Relaxed structures: I4/mmm TiGa3(112) on Fm-3m Cu(100)

1 cell of TiGa3(112) on 4 of Cu(100), with [1-10] along [011]; the film is strained by −1.0% and −4.8% in the plane and +1.4% along its normal. The learned potential PET-MAD placed the film on the substrate, for up to three pairs of terminations. DFT then relaxed up to 6 Å on each side of the interface, with the rest of the substrate held and the rest of the film rigid, and the same atoms of each slab alone.

The interface (28 Cu, 18 Ga and 6 Ti atoms), relaxed in r2SCAN+rVV10:
52
Lattice="5.0479 0 0 0 5.0479 0 0 0 38.4" pbc="T T F"
Cu 0 2.523 7.073
Cu 2.524 2.523 7.073
Cu 0 5.047 7.073
Cu 2.524 5.047 7.073
Cu 1.261 1.261 8.791
Cu 3.785 1.261 8.791
Cu 1.261 3.784 8.791
Cu 3.785 3.784 8.791
Cu 0.001 0.001 10.569
Cu 2.525 0.001 10.569
Cu 0.001 2.525 10.569
Cu 2.525 2.525 10.569
Cu 1.262 1.262 12.323
Cu 3.786 1.262 12.323
Cu 1.262 3.786 12.323
Cu 3.786 3.786 12.323
Cu 0.002 0 14.094
Cu 2.523 0 14.094
Cu 0 2.526 14.082
Cu 2.525 2.526 14.082
Cu 1.263 1.276 15.86
Cu 3.787 1.27 15.868
Cu 1.263 3.776 15.867
Cu 3.787 3.783 15.859
Cu 0.02 5.046 17.624
Cu 2.506 5.045 17.625
Cu 0.005 2.538 17.669
Cu 2.523 2.537 17.67
Ga 3.791 3.819 19.478
Ga 0.029 1.253 19.81
Ga 2.51 1.252 19.811
Ti 1.267 3.792 19.858
Ti 3.793 0.05 22.01
Ga 1.269 0.119 22.086
Ga 2.543 2.622 22.074
Ga 5.043 2.622 22.074
Ti 1.269 1.431 24.381
Ga 3.793 1.416 24.354
Ga 0.014 3.952 24.373
Ga 2.524 3.952 24.373
Ga 0.005 0.26 26.666
Ga 2.537 0.258 26.666
Ga 1.267 2.786 26.664
Ti 3.792 2.783 26.666
Ga 3.794 4.066 28.931
Ga 0.017 1.617 28.962
Ga 2.526 1.617 28.959
Ti 1.268 4.178 29.019
Ti 3.797 0.421 31.089
Ga 2.568 3.025 31.269
Ga 5.019 3.014 31.274
Ga 1.274 0.696 31.43

The strained slab of I4/mmm TiGa3(112) alone (18 Ga and 6 Ti atoms), relaxed in r2SCAN+rVV10:
24
Lattice="5.0479 0 0 0 5.0479 0 0 0 25.6" pbc="T T F"
Ga 3.793 3.727 6.731
Ga 0.041 1.269 6.977
Ga 2.5 1.267 6.976
Ti 1.27 3.831 7.206
Ti 3.794 0.09 9.274
Ga 2.545 2.659 9.321
Ga 5.044 2.66 9.322
Ga 1.27 0.225 9.351
Ga 3.794 1.44 11.63
Ga 0.018 3.979 11.639
Ga 2.522 3.978 11.639
Ti 1.27 1.468 11.663
Ga 0.005 0.301 13.938
Ga 2.536 0.298 13.938
Ga 1.267 2.826 13.936
Ti 3.792 2.823 13.938
Ga 0.017 1.657 16.233
Ga 2.526 1.657 16.231
Ga 3.794 4.106 16.202
Ti 1.268 4.218 16.29
Ti 3.797 0.461 18.36
Ga 2.568 3.066 18.541
Ga 5.019 3.054 18.545
Ga 1.274 0.736 18.702
